Relaxed point defects in RuMg8Tl3F27N6H24 (P1)

Each is one defect in a periodic cell, named by the atoms that it adds and removes. Nearby atoms may have rearranged, and its site needn't be the most stable one. Unless it was free, the lattice is the bulk crystal's, which may come from another functional.

F in place of one Ru atom (F28H24Mg8N6Tl3, charge -3), loosely relaxed in r2SCAN:
69
Lattice="3.6363 2.3782 7.9669 9.0947 0.0415 -0.0144 3.6762 8.3855 -0.0367" pbc="T T T"
F 10.836 4.209 -0.019
H 2.522 2.311 0.446
F 5.801 7.503 0.427
N 8.237 3.297 0.461
H 2.554 0.673 0.814
F 5.29 2.737 0.832
Mg 7.482 6.709 0.797
H 7.606 3.972 0.909
N 2.532 1.633 1.208
H 8.655 2.666 1.163
F 11.821 6.377 1.276
F 9.144 5.872 1.391
H 1.628 1.676 1.706
F 6.467 5.1 1.689
H 3.321 1.819 1.833
Tl 10.485 8.556 1.761
F 9.116 1.261 2.021
Mg 10.89 4.949 1.991
F 3.563 4.133 2.325
H 3.814 6.777 2.254
H 5.366 7.392 2.491
F 7.332 7.676 2.51
Mg 5.419 3.573 2.585
F 9.915 3.563 2.842
N 4.549 7.007 2.966
H 8.564 5.766 3.07
F 7.228 2.868 3.19
F 4.621 1.879 3.295
H 4.82 6.152 3.466
H 13.269 7.729 3.617
F 10.935 6.058 3.661
Mg 9.078 2.042 3.755
H 7.847 4.458 3.803
N 8.182 5.415 3.952
F 5.5 9.527 3.975
Mg 7.417 8.688 4.123
F 5.423 4.702 4.275
H 7.404 6.01 4.25
F 11.906 8.798 4.431
F 9.223 7.956 4.606
H 8.912 5.458 4.679
H 5.806 1.906 4.949
F 6.403 7.175 5.101
Tl 11.932 3.589 5.25
Mg 10.946 7.213 5.257
F 8.878 3.072 5.388
H 7.176 2.659 5.573
F 12.759 6.502 5.711
F 7.577 9.631 5.695
N 6.265 2.249 5.796
H 14.25 9.148 5.796
Mg 5.448 5.743 6.068
F 9.813 5.772 6.106
H 5.638 2.938 6.268
H 10.086 9.846 6.392
F 7.17 4.946 6.546
N 14.095 9.277 6.797
F 4.713 4.169 6.857
H 13.217 9.78 6.932
F 11 8.197 7.007
Mg 8.842 4.22 7.071
H 14.014 8.36 7.235
H 15.066 9.93 7.303
F 10.583 3.715 7.388
Tl 8.057 7.921 7.501
H 11.336 5.041 7.803
F 15.935 10.511 7.792
F 8.221 2.403 7.927
H 12.624 6.158 7.933

F in place of one H atom (F28H23Mg8N6RuTl3, charge +2, atomic moments summing to 1.9 μB), loosely relaxed in r2SCAN:
69
Lattice="3.6363 2.3782 7.9669 9.0947 0.0415 -0.0144 3.6762 8.3855 -0.0367" pbc="T T T"
F 10.864 4.266 -0.02
H 9.082 3.904 0.202
F 5.391 7.727 0.279
H 3.041 2.152 0.437
N 8.162 3.498 0.411
F 11.722 6.935 0.493
F 5.516 2.592 0.848
Mg 7.441 6.75 0.832
H 8.292 2.652 0.965
H 7.597 4.156 0.965
H 2.484 0.857 1.335
N 2.765 1.833 1.373
F 9.177 6.011 1.359
F 9.065 1.039 1.621
H 2 2.415 1.737
F 6.425 5.229 1.715
Mg 10.924 5.126 1.796
H 3.56 1.916 2.012
F 3.641 4.286 2.173
F 4.034 6.801 2.212
Tl 10.022 8.578 2.244
F 10.012 3.527 2.609
Mg 5.503 3.619 2.597
F 7.206 7.796 2.552
H 5.706 7.364 3.037
F 7.312 2.84 3.098
H 8.604 5.762 3.095
N 4.794 6.981 3.356
F 4.601 1.983 3.518
F 10.918 6.164 3.512
Mg 9.097 2.047 3.59
H 7.817 4.462 3.775
H 4.922 6.033 3.777
H 13.33 7.676 3.921
F 10.923 1.24 3.998
N 8.213 5.389 3.966
H 7.489 6.017 4.329
F 11.949 8.738 4.299
Mg 7.337 8.775 4.34
F 5.429 4.646 4.414
Tl 11.825 3.894 4.699
H 8.957 5.317 4.666
H 5.863 2.046 4.848
F 9.11 8 4.793
F 6.403 7.2 5.232
Mg 10.904 7.204 5.234
F 9.045 3.022 5.339
H 7.351 2.561 5.445
H 14.003 9.303 5.615
N 6.421 2.201 5.694
F 12.733 6.439 5.76
F 7.352 9.858 6.126
F 10.002 5.566 6.176
Mg 5.48 5.68 6.195
H 10.216 9.706 6.173
H 5.96 2.899 6.276
H 13.147 8.055 6.319
N 13.575 8.972 6.487
F 7.197 4.812 6.699
H 12.863 9.638 6.806
F 10.869 8.246 7.01
F 4.561 3.973 7.122
Mg 8.979 4.015 7.081
H 14.287 8.874 7.212
F 11.016 3.21 7.454
H 11.293 5.669 7.511
Tl 8.246 7.288 7.524
Ru 3.631 2.42 7.879
F 11.872 10.745 7.893

F in place of one H atom (F28H23Mg8N6RuTl3, charge -2), loosely relaxed in r2SCAN:
69
Lattice="3.6363 2.3782 7.9669 9.0947 0.0415 -0.0144 3.6762 8.3855 -0.0367" pbc="T T T"
Ru 9.106 0.071 0.017
F 10.927 4.235 -0.025
H 9.219 3.751 0.169
N 8.253 3.454 0.322
H 3.051 2.247 0.483
F 5.592 7.601 0.475
H 8.203 2.573 0.841
F 5.296 2.699 0.764
F 11.855 6.73 0.845
H 7.758 4.153 0.883
Mg 7.367 6.751 0.866
H 2.467 0.848 1.192
F 9.168 5.94 1.18
N 2.73 1.822 1.358
H 1.909 2.317 1.721
F 6.482 5.152 1.706
Mg 10.954 5.152 1.796
F 9.282 1.026 1.867
H 3.484 1.877 2.054
F 7.186 2.21 2.25
F 3.681 4.355 2.167
H 4.029 6.897 2.213
Tl 9.971 8.396 2.188
F 9.976 3.596 2.605
F 7.207 7.822 2.581
Mg 5.681 3.558 2.694
H 5.491 7.422 2.834
H 8.501 5.562 3.031
N 4.564 7.055 3.068
F 4.565 1.998 3.479
Mg 8.762 2.234 3.533
F 11.181 6.2 3.493
H 4.661 6.166 3.58
H 13.15 7.787 3.616
F 10.944 1.257 4.046
F 7.272 3.553 4.024
N 8.576 5.857 3.997
H 7.615 5.91 4.317
F 5.177 4.775 4.393
Mg 7.291 8.738 4.375
F 11.816 8.876 4.365
H 8.932 5.031 4.468
Tl 11.821 3.774 4.847
F 9.153 8.295 4.929
H 6.783 2.892 5.207
Mg 10.844 7.234 5.206
F 6.351 7.233 5.303
F 9.236 3 5.396
H 9.384 9.986 5.369
H 14.028 9.383 5.644
F 12.732 6.572 5.773
N 6.29 2.271 5.905
Mg 5.466 5.665 6.133
F 7.252 9.781 6.101
F 10.105 5.644 6.259
H 13.239 8.114 6.398
H 10.627 10.106 6.41
H 5.713 2.836 6.529
N 13.677 9.033 6.548
F 7.232 4.838 6.663
H 12.991 9.69 6.93
F 10.928 8.248 7.033
Mg 9.055 4.039 7.069
F 4.582 4.101 7.099
H 14.449 8.948 7.211
H 11.389 5.727 7.4
Tl 8.241 7.377 7.51
F 10.837 3.258 7.566
F 11.88 10.747 7.912

F in place of one H atom (F28H23Mg8N6RuTl3, charge -4), loosely relaxed in r2SCAN:
69
Lattice="3.6363 2.3782 7.9669 9.0947 0.0415 -0.0144 3.6762 8.3855 -0.0367" pbc="T T T"
F 11.323 6.312 0.149
H 9.223 3.738 0.191
H 3.038 2.177 0.266
N 8.27 3.394 0.415
F 5.861 7.64 0.379
Ru 12.034 8.176 0.72
F 5.53 2.651 0.844
H 8.387 2.483 0.878
Mg 7.458 6.789 0.91
H 2.394 0.789 0.962
H 7.769 4.043 1.026
N 2.756 1.745 1.157
F 9.124 5.931 1.464
H 2.014 2.313 1.567
F 6.543 5.136 1.748
F 9.322 1.398 1.755
H 3.551 1.716 1.798
Mg 11.115 5.297 1.846
F 3.713 6.601 1.862
F 3.661 4.161 2.176
Tl 10.026 8.579 2.229
Mg 5.514 3.588 2.582
F 10.102 3.706 2.677
F 7.211 7.679 2.691
F 7.357 2.88 3.066
H 8.595 5.716 3.088
H 5.612 6.902 3.344
F 4.493 2.095 3.504
Mg 9.126 2.121 3.51
H 4.234 6.158 3.559
F 10.892 6.181 3.651
F 1.837 1.239 3.931
H 7.661 4.608 3.924
N 8.275 5.421 4.019
N 4.869 6.79 4.031
H 13.449 7.707 3.954
F 5.709 4.436 4.327
Mg 7.421 8.794 4.299
F 11.825 8.905 4.361
H 7.762 6.173 4.504
H 9.089 5.189 4.588
H 5.907 1.833 4.995
Tl 11.99 3.741 5.019
F 9.179 8.078 4.978
F 9.021 3.086 5.269
Mg 10.893 7.279 5.296
H 14.006 9.32 5.394
F 6.828 7.231 5.469
H 7.218 2.664 5.599
N 6.293 2.292 5.818
Mg 5.476 5.798 5.922
F 7.324 9.82 5.891
F 12.528 6.484 5.959
H 5.653 3.066 6.13
H 13.066 8.128 6.112
F 9.967 5.679 6.186
N 13.506 9.042 6.242
H 12.802 9.729 6.499
F 7.353 4.825 6.624
H 10.023 10.02 6.563
F 4.728 4.176 6.708
H 14.182 8.946 7.037
Mg 9.104 4.082 7.089
F 11.01 8.252 7.087
F 10.908 3.431 7.291
H 11.384 5.659 7.516
Tl 8.241 7.775 7.646
F 8.307 2.396 7.873
F 5.389 6.363 7.888

F in place of one H atom (F28H23Mg8N6RuTl3, charge +1, atomic moments summing to 1 μB), loosely relaxed in r2SCAN:
69
Lattice="3.6363 2.3782 7.9669 9.0947 0.0415 -0.0144 3.6762 8.3855 -0.0367" pbc="T T T"
F 10.849 4.238 -0.026
H 9.091 3.878 0.196
F 5.518 7.679 0.345
H 3.106 2.201 0.447
N 8.171 3.469 0.402
F 11.663 6.819 0.56
Mg 7.352 6.787 0.817
F 5.506 2.6 0.851
H 8.309 2.596 0.915
H 7.619 4.115 0.98
H 2.389 0.879 1.155
N 2.749 1.82 1.329
F 9.11 6.016 1.358
F 9.058 1.091 1.681
H 2.007 2.429 1.698
F 6.412 5.215 1.723
Mg 10.929 5.185 1.757
H 3.507 1.783 2.016
F 3.63 4.291 2.164
F 4.025 6.827 2.238
Tl 10.046 8.571 2.18
Mg 5.477 3.615 2.589
F 10.023 3.564 2.605
F 7.229 7.804 2.595
H 5.722 7.4 3.014
F 7.29 2.853 3.105
H 8.571 5.755 3.066
N 4.821 7.012 3.36
F 4.591 1.979 3.516
Mg 9.094 2.048 3.546
F 10.91 6.17 3.509
H 7.811 4.461 3.789
H 4.959 6.066 3.779
H 13.372 7.704 3.94
F 10.928 1.25 4.004
N 8.209 5.392 3.956
H 7.494 6.021 4.335
F 11.958 8.741 4.305
F 5.429 4.65 4.398
Mg 7.347 8.781 4.379
H 8.972 5.33 4.635
Tl 11.824 3.867 4.743
H 5.865 2.045 4.848
F 9.125 7.996 4.795
F 6.405 7.178 5.244
Mg 10.923 7.21 5.225
F 9.031 3.025 5.307
H 7.311 2.611 5.49
H 14.004 9.343 5.638
N 6.393 2.205 5.71
F 12.752 6.441 5.749
F 7.355 9.795 6.135
Mg 5.481 5.624 6.213
F 10.022 5.581 6.158
H 10.213 9.701 6.167
H 5.871 2.851 6.308
H 13.214 8.061 6.359
N 13.59 9.002 6.512
F 7.253 4.82 6.683
H 12.84 9.633 6.811
F 10.888 8.233 6.994
F 4.607 3.968 7.098
Mg 9.05 3.998 7.08
H 14.302 8.972 7.253
F 10.927 3.205 7.462
H 11.295 5.667 7.5
Tl 8.232 7.343 7.527
Ru 3.631 2.379 7.93
F 11.874 10.754 7.893

F in place of one H atom (F28H23Mg8N6RuTl3, charge -3, atomic moments summing to 0.9 μB), loosely relaxed in r2SCAN:
69
Lattice="3.6363 2.3782 7.9669 9.0947 0.0415 -0.0144 3.6762 8.3855 -0.0367" pbc="T T T"
F 11.352 6.346 0.134
H 9.219 3.787 0.173
H 3.013 2.188 0.28
N 8.275 3.432 0.407
F 5.793 7.641 0.421
Ru 12.053 8.177 0.705
H 8.413 2.535 0.888
F 5.532 2.62 0.861
Mg 7.435 6.798 0.895
H 2.398 0.79 0.98
H 7.767 4.083 1.011
N 2.733 1.755 1.169
F 9.136 5.979 1.443
H 1.97 2.304 1.567
F 9.292 1.411 1.768
H 3.516 1.756 1.823
F 6.545 5.153 1.758
Mg 11.101 5.235 1.804
F 3.725 6.614 1.868
F 3.677 4.153 2.192
Tl 10.006 8.608 2.275
Mg 5.523 3.59 2.583
F 10.088 3.701 2.683
F 7.356 7.762 2.664
F 7.335 2.826 3.052
H 8.578 5.677 3.063
H 5.669 6.836 3.31
F 4.599 1.956 3.425
Mg 9.131 2.139 3.534
H 4.265 6.155 3.554
F 10.876 6.208 3.589
H 7.616 4.616 3.94
F 1.846 1.234 3.955
N 8.26 5.409 4.003
N 4.94 6.754 4.015
H 13.561 7.695 3.959
F 5.695 4.382 4.345
Mg 7.36 8.804 4.342
F 11.816 8.887 4.307
H 7.779 6.186 4.478
H 9.075 5.165 4.567
F 9.202 8.102 4.792
H 5.865 1.853 5.038
Tl 12.008 3.751 5.028
F 9.01 3.081 5.288
Mg 10.886 7.268 5.267
H 13.968 9.319 5.413
F 6.846 7.252 5.489
H 7.204 2.662 5.615
N 6.281 2.296 5.854
Mg 5.503 5.779 5.935
F 12.535 6.492 5.926
F 7.375 9.838 5.928
H 13.046 8.104 6.116
H 5.654 3.069 6.183
F 9.964 5.682 6.164
N 13.471 9.025 6.256
H 12.758 9.703 6.513
F 7.34 4.848 6.629
H 10.023 10.007 6.582
F 4.713 4.189 6.752
H 14.152 8.936 7.047
Mg 9.09 4.087 7.082
F 10.961 8.265 7.058
F 10.902 3.441 7.313
H 11.384 5.671 7.513
Tl 8.262 7.689 7.637
F 8.309 2.398 7.924
F 5.402 6.398 7.923

F in place of one Tl atom (F28H24Mg8N6RuTl2, charge -2), loosely relaxed in r2SCAN:
69
Lattice="3.6363 2.3782 7.9669 9.0947 0.0415 -0.0144 3.6762 8.3855 -0.0367" pbc="T T T"
F 1.834 4.129 0.034
Ru 3.683 8.369 -0.008
H 9.068 3.76 0.123
N 8.131 3.414 0.354
H 3.116 2.169 0.495
F 5.582 7.646 0.619
H 8.21 2.487 0.788
F 5.448 2.719 0.894
F 11.84 6.718 0.873
H 7.669 4.065 1.002
Mg 7.411 6.824 1.014
H 2.404 0.843 1.215
N 2.823 1.766 1.392
F 9.135 5.924 1.456
Mg 10.978 5.132 1.726
F 9.142 1.15 1.808
H 2.133 2.381 1.84
F 6.46 5.18 1.845
H 3.642 1.671 2.002
F 9.861 8.809 1.978
F 3.696 4.376 2.241
H 4.05 6.832 2.262
Mg 5.509 3.557 2.681
F 10.102 3.585 2.653
F 7.183 7.776 2.731
H 5.491 7.353 2.939
N 4.567 6.949 3.14
F 7.341 2.936 3.184
H 8.679 5.644 3.18
F 10.965 6.21 3.365
Mg 9.114 2.101 3.541
Mg 10.422 8.007 3.474
F 4.537 2.045 3.633
H 4.703 6.036 3.588
H 13.134 7.6 3.761
H 7.838 4.472 3.99
F 14.553 9.635 4.029
N 8.274 5.397 4.091
F 11.903 8.881 4.231
F 5.511 4.6 4.434
H 7.557 6.086 4.351
Mg 7.252 8.824 4.404
F 9.028 8.05 4.717
H 8.993 5.381 4.837
H 5.813 1.934 5.02
Tl 11.829 4.034 4.99
F 6.464 7.144 5.287
F 9.003 2.957 5.353
H 7.293 2.523 5.581
H 13.939 9.348 5.75
N 6.402 2.081 5.846
F 12.97 6.377 5.813
F 7.305 9.702 6.143
Mg 5.588 5.572 6.213
F 9.906 5.387 6.291
H 10.298 9.571 6.291
H 13.221 7.966 6.38
H 5.893 2.703 6.483
N 13.578 8.916 6.607
F 7.291 4.744 6.754
H 12.819 9.498 6.984
F 4.69 3.976 7.097
Mg 9.086 3.877 7.28
F 10.877 8.303 7.278
H 14.332 8.88 7.299
F 10.881 3.135 7.411
Tl 8.465 7.385 7.433
H 11.2 5.74 7.459
F 11.805 10.705 7.907

N in place of one F atom (F26H24Mg8N7RuTl3, charge -2), loosely relaxed in r2SCAN:
69
Lattice="3.6363 2.3782 7.9669 9.0947 0.0415 -0.0144 3.6762 8.3855 -0.0367" pbc="T T T"
F 1.889 4.218 -0.017
Ru 3.716 8.369 -0.037
H 3.06 2.192 0.445
N 8.195 3.485 0.392
F 5.696 7.569 0.479
H 7.436 4.075 0.712
F 5.325 2.679 0.881
Mg 7.394 6.744 0.871
F 11.818 6.713 0.873
H 2.412 0.809 1.112
H 8.774 3.302 1.197
N 2.724 1.769 1.315
F 9.171 6.053 1.385
H 1.944 2.32 1.689
Mg 10.938 5.14 1.821
F 6.364 5.237 1.78
F 9.172 1.041 1.874
Tl 10.185 8.745 1.855
H 3.48 1.768 2.005
F 3.665 4.402 2.179
H 4.043 6.893 2.17
Mg 5.441 3.643 2.641
F 7.246 7.772 2.632
F 10.06 3.553 2.676
H 5.495 7.355 2.86
F 7.274 2.89 3.135
H 8.614 5.806 3.07
N 4.552 6.996 3.053
F 4.56 1.992 3.507
H 4.629 6.085 3.517
F 10.974 6.193 3.519
Mg 9.086 2.023 3.567
H 13.126 7.691 3.635
H 7.854 4.473 3.727
N 8.204 5.417 3.925
F 14.587 9.608 4.027
H 7.431 6.012 4.239
Mg 7.356 8.751 4.342
F 5.47 4.665 4.395
F 11.93 8.796 4.408
H 8.915 5.399 4.67
F 9.127 7.992 4.828
H 5.833 1.981 4.878
Tl 11.776 3.76 5.203
F 6.428 7.154 5.23
Mg 10.927 7.216 5.217
F 8.939 3.025 5.277
H 7.245 2.622 5.52
N 6.342 2.185 5.742
F 12.804 6.532 5.719
H 14.109 9.392 5.745
F 9.891 5.659 6.052
F 7.345 9.681 6.07
Mg 5.486 5.636 6.176
H 10.2 9.7 6.218
H 5.778 2.821 6.323
H 13.288 8.126 6.443
N 13.701 9.048 6.621
F 7.274 4.827 6.658
F 4.726 4.006 7.046
F 10.931 8.243 6.99
H 12.987 9.711 6.951
Mg 9.074 4.026 7.08
H 14.432 8.991 7.337
N 10.926 3.274 7.532
Tl 8.237 7.436 7.51
H 12.389 6.41 7.722
H 11.205 4.233 7.813
F 11.831 10.73 7.874

N in place of one F atom (F26H24Mg8N7RuTl3, charge -1, atomic moments summing to 0.8 μB), loosely relaxed in r2SCAN:
69
Lattice="3.6363 2.3782 7.9669 9.0947 0.0415 -0.0144 3.6762 8.3855 -0.0367" pbc="T T T"
F 1.887 4.231 -0.017
H 3.07 2.186 0.436
N 8.194 3.471 0.403
F 5.633 7.579 0.462
H 7.423 4.05 0.722
F 5.363 2.63 0.883
Mg 7.366 6.75 0.865
F 11.835 6.771 0.863
H 2.404 0.821 1.125
H 8.816 3.362 1.187
N 2.728 1.778 1.312
F 9.166 6.075 1.387
H 1.957 2.344 1.681
F 6.355 5.241 1.776
Mg 10.926 5.153 1.789
F 9.168 1.01 1.852
H 3.485 1.77 2
Tl 10.112 8.686 2.02
F 3.652 4.392 2.194
H 4.049 6.816 2.213
Mg 5.459 3.643 2.623
F 7.251 7.794 2.623
F 10.066 3.558 2.676
H 5.494 7.367 2.851
F 7.275 2.868 3.139
H 8.601 5.793 3.07
N 4.571 6.981 3.077
F 4.557 1.997 3.515
F 10.967 6.203 3.507
Mg 9.086 2.021 3.561
H 4.698 6.094 3.575
H 13.132 7.679 3.645
H 7.84 4.466 3.734
N 8.19 5.411 3.93
F 14.589 9.629 4.03
H 7.419 6.011 4.24
F 5.433 4.648 4.405
Mg 7.332 8.755 4.363
F 11.904 8.79 4.378
H 8.9 5.389 4.675
F 9.123 8.002 4.806
H 5.853 1.991 4.878
Tl 11.809 3.823 4.999
F 6.422 7.164 5.241
Mg 10.919 7.217 5.235
F 8.989 3.018 5.294
H 7.276 2.614 5.512
N 6.366 2.196 5.739
F 12.786 6.513 5.718
H 14.083 9.385 5.734
F 9.92 5.618 6.059
F 7.345 9.75 6.098
Mg 5.483 5.643 6.189
H 10.209 9.713 6.225
H 5.815 2.85 6.308
H 13.272 8.109 6.432
N 13.685 9.03 6.613
F 7.266 4.816 6.664
F 4.685 3.994 7.044
F 10.912 8.254 6.99
H 12.971 9.683 6.961
Mg 9.072 4.009 7.082
H 14.422 8.957 7.319
Tl 8.243 7.395 7.507
N 11.02 3.29 7.553
H 12.333 6.378 7.675
H 11.268 4.281 7.809
Ru 12.724 2.453 7.947
F 11.863 10.737 7.894

N in place of one Mg atom (F27H24Mg7N7RuTl3, charge -1), loosely relaxed in r2SCAN:
69
Lattice="3.6363 2.3782 7.9669 9.0947 0.0415 -0.0144 3.6762 8.3855 -0.0367" pbc="T T T"
F 10.825 4.166 0.036
Ru 9.029 0.089 0.083
H 9.101 3.81 0.212
N 8.17 3.416 0.405
F 5.473 7.618 0.384
H 3.113 2.116 0.629
Mg 7.344 6.741 0.675
F 5.475 2.63 0.793
H 7.598 4.094 0.926
F 11.778 6.795 0.869
H 8.287 2.573 0.973
F 9.121 5.984 1.243
H 2.477 0.791 1.42
N 2.743 1.772 1.52
F 6.433 5.192 1.605
F 8.992 1.135 1.844
H 1.935 2.339 1.801
Mg 10.895 5.188 1.778
Tl 9.823 8.67 2.091
F 3.632 4.444 2.158
H 3.463 1.831 2.265
H 4.28 6.817 2.287
F 7.306 7.691 2.322
Mg 5.456 3.733 2.517
F 9.963 3.627 2.625
H 5.76 7.403 2.891
F 7.261 2.968 3.073
H 8.34 5.993 3.074
N 4.8 7.073 3.128
F 4.668 2.201 3.374
F 11.027 6.148 3.502
Mg 8.963 2.105 3.585
H 13.394 7.86 3.608
H 7.718 4.596 3.735
H 4.889 6.244 3.73
F 10.673 1.385 4.034
N 8.099 5.524 3.951
F 5.416 4.619 4.383
F 11.857 8.778 4.378
H 8.936 5.415 4.53
H 7.393 6.103 4.46
F 9.398 7.759 4.519
Tl 11.873 3.575 4.729
H 5.665 2.076 4.815
N 8.208 8.411 5.116
Mg 11.138 7.09 5.22
F 8.906 3.115 5.285
H 7.104 2.739 5.433
F 6.292 6.921 5.403
H 14.141 9.264 5.549
N 6.261 2.198 5.654
F 12.793 6.367 5.817
H 10.225 9.675 5.996
F 10.019 5.591 6.119
Mg 5.441 5.473 6.246
F 7.21 9.918 6.321
H 5.723 2.698 6.366
H 13.425 8.001 6.385
N 13.749 8.968 6.47
H 12.974 9.582 6.744
F 7.208 4.713 6.762
F 10.883 8.187 6.893
Mg 9.034 4.013 7.041
F 4.575 3.975 7.144
H 14.465 9.01 7.198
Tl 8.08 7.378 7.381
F 10.837 3.257 7.516
H 11.323 5.56 7.501
F 11.877 10.695 7.749

N in place of one Mg atom (F27H24Mg7N7RuTl3, charge -3), loosely relaxed in r2SCAN:
69
Lattice="3.6363 2.3782 7.9669 9.0947 0.0415 -0.0144 3.6762 8.3855 -0.0367" pbc="T T T"
F 4.523 0.065 0.129
H 9.088 3.806 0.158
H 7.485 4.024 0.306
F 5.612 7.559 0.354
H 2.926 2.098 0.451
N 8.23 3.358 0.454
F 11.783 6.793 0.774
F 5.356 2.722 0.935
Mg 7.392 6.789 0.88
F 9.172 6.071 1.243
H 2.089 0.905 1.257
N 2.612 1.773 1.37
F 9.14 0.791 1.649
F 6.325 5.282 1.718
Mg 10.902 5.27 1.694
H 1.987 2.478 1.826
H 3.42 1.618 1.978
H 8.427 2.93 2.098
F 3.647 4.582 2.087
H 4.082 6.929 2.212
Tl 10.357 8.67 2.266
F 10.372 3.675 2.55
Mg 5.308 3.799 2.582
F 7.287 7.771 2.593
H 5.398 7.608 2.962
N 8.393 2.793 3.138
N 4.506 7.133 3.114
F 6.837 2.774 3.215
H 8.722 5.974 3.326
F 4.506 2.029 3.448
H 8.465 3.774 3.519
F 10.95 6.185 3.496
H 4.663 6.258 3.623
H 12.964 7.81 3.635
H 7.243 5.679 3.941
N 8.211 5.386 3.969
F 5.705 9.448 4.016
Mg 7.424 8.659 4.319
F 5.33 4.724 4.353
F 11.787 8.541 4.483
Tl 11.519 3.579 4.796
F 9.188 7.965 4.83
H 6.03 2.003 4.877
H 8.563 5.579 4.898
Mg 10.922 7.059 5.324
F 6.395 7.165 5.29
H 14.154 9.125 5.445
H 7.473 2.555 5.562
F 9.031 3.054 5.69
N 6.522 2.17 5.752
F 12.757 6.403 5.753
F 7.483 9.704 5.949
Mg 5.46 5.633 6.151
H 10.312 9.665 6.215
H 5.966 2.824 6.315
F 9.947 5.61 6.264
H 13.146 8.18 6.401
N 13.666 9.058 6.368
H 13.037 9.872 6.39
F 7.218 4.849 6.761
F 4.721 3.954 6.959
F 10.925 8.217 7.055
H 14.327 9.104 7.145
Mg 9.024 4.072 7.273
Tl 8.187 7.448 7.445
F 10.834 3.206 7.554
H 11.704 4.951 7.802
Ru 7.359 10.692 7.785
F 14.577 6.701 7.862

N in place of one Mg atom (F27H24Mg7N7RuTl3, charge -2, atomic moments summing to 0.7 μB), loosely relaxed in r2SCAN:
69
Lattice="3.6363 2.3782 7.9669 9.0947 0.0415 -0.0144 3.6762 8.3855 -0.0367" pbc="T T T"
F 10.796 4.158 0.039
Ru 9.015 0.092 0.092
H 9.104 3.786 0.207
N 8.18 3.38 0.412
F 5.538 7.621 0.395
H 3.093 2.142 0.627
Mg 7.344 6.742 0.689
F 5.475 2.639 0.794
F 11.723 6.795 0.905
H 8.326 2.523 0.959
H 7.614 4.045 0.954
F 9.121 5.976 1.265
H 2.435 0.793 1.354
N 2.72 1.765 1.504
F 6.465 5.186 1.625
H 1.915 2.327 1.803
Mg 10.915 5.181 1.782
F 9 1.182 1.907
Tl 9.845 8.702 2.1
F 3.627 4.423 2.151
H 3.443 1.804 2.251
H 4.283 6.899 2.252
F 7.325 7.679 2.346
Mg 5.438 3.75 2.49
F 9.951 3.641 2.64
H 5.778 7.414 2.884
F 7.239 2.969 3.087
H 8.32 5.972 3.086
N 4.806 7.1 3.107
F 4.633 2.243 3.333
F 11.14 6.09 3.516
Mg 8.955 2.121 3.606
H 13.42 7.884 3.61
H 4.866 6.25 3.683
H 7.691 4.58 3.754
F 10.662 1.39 4.049
N 8.083 5.503 3.963
F 5.41 4.643 4.366
F 9.47 7.565 4.384
F 11.859 8.787 4.399
H 8.926 5.396 4.532
H 7.393 6.099 4.478
H 5.619 2.012 4.839
Tl 11.894 3.533 4.784
N 8.424 8.47 5.034
Mg 11.148 7.077 5.22
F 8.877 3.122 5.296
H 7.048 2.744 5.439
F 6.318 6.929 5.397
H 14.136 9.279 5.57
N 6.215 2.194 5.67
F 12.813 6.39 5.822
H 10.191 9.685 6.034
F 10.033 5.579 6.124
Mg 5.45 5.49 6.242
F 7.167 9.897 6.256
H 5.656 2.693 6.369
H 13.43 8.021 6.426
N 13.752 8.989 6.496
F 7.197 4.708 6.751
H 12.979 9.601 6.776
F 10.925 8.175 6.907
Mg 9.02 4.032 7.049
F 4.575 3.993 7.116
H 14.485 9.054 7.207
Tl 8.077 7.5 7.306
F 10.774 3.256 7.482
H 11.316 5.532 7.516
F 11.872 10.698 7.762

N in place of one Ru atom (F27H24Mg8N7Tl3, charge +1), loosely relaxed in r2SCAN:
69
Lattice="3.6363 2.3782 7.9669 9.0947 0.0415 -0.0144 3.6762 8.3855 -0.0367" pbc="T T T"
H 9.073 3.787 0.183
H 2.797 2.264 0.438
F 5.756 7.596 0.366
N 8.18 3.381 0.487
F 11.741 6.583 0.84
Mg 7.432 6.76 0.81
F 5.475 2.57 0.87
H 2.389 0.743 1.043
H 8.382 2.537 1.058
H 7.663 4.068 1.052
N 2.638 1.721 1.292
F 9.13 5.936 1.35
Mg 10.9 5.09 1.748
F 6.435 5.15 1.71
H 3.494 1.745 1.848
H 1.876 2.161 1.82
F 8.996 1.238 1.941
H 3.895 6.964 2.034
F 3.651 4.297 2.176
Tl 10.224 8.554 2.193
F 7.322 7.759 2.517
Mg 5.488 3.616 2.636
H 5.402 7.443 2.584
F 10.05 3.586 2.71
N 4.491 7.075 2.87
H 8.604 5.725 3.036
F 7.261 2.916 3.25
H 4.628 6.163 3.32
F 10.941 6.182 3.536
H 13.117 7.762 3.504
F 4.591 2 3.596
Mg 9.096 2.074 3.667
H 7.783 4.487 3.797
N 8.215 5.412 3.935
F 1.91 1.253 4.142
Mg 7.376 8.715 4.147
H 7.515 6.086 4.254
F 5.383 4.723 4.378
F 11.926 8.794 4.436
Tl 11.813 3.956 4.63
H 8.965 5.358 4.628
F 9.118 8.039 4.843
H 5.837 2.068 4.98
F 6.484 7.33 5.205
Mg 10.939 7.206 5.255
F 9.065 3.081 5.405
H 7.332 2.592 5.509
F 12.757 6.446 5.74
H 14.134 9.248 5.734
N 6.459 2.136 5.792
Mg 5.526 5.867 5.993
H 10.359 9.587 6.122
F 9.993 5.549 6.215
H 13.182 8.13 6.507
F 7.368 10.105 6.492
H 6.037 2.66 6.552
F 7.061 4.815 6.627
N 13.701 9.003 6.635
H 13.037 9.736 6.92
F 10.979 8.168 7.007
Mg 8.816 4.144 7.072
F 4.282 3.663 7.275
H 14.4 8.891 7.387
F 11.334 3.032 7.494
H 11.242 5.552 7.633
Tl 8.28 7.509 7.64
N 12.656 2.564 7.678
F 8.349 2.41 7.911
F 14.444 6.486 7.882
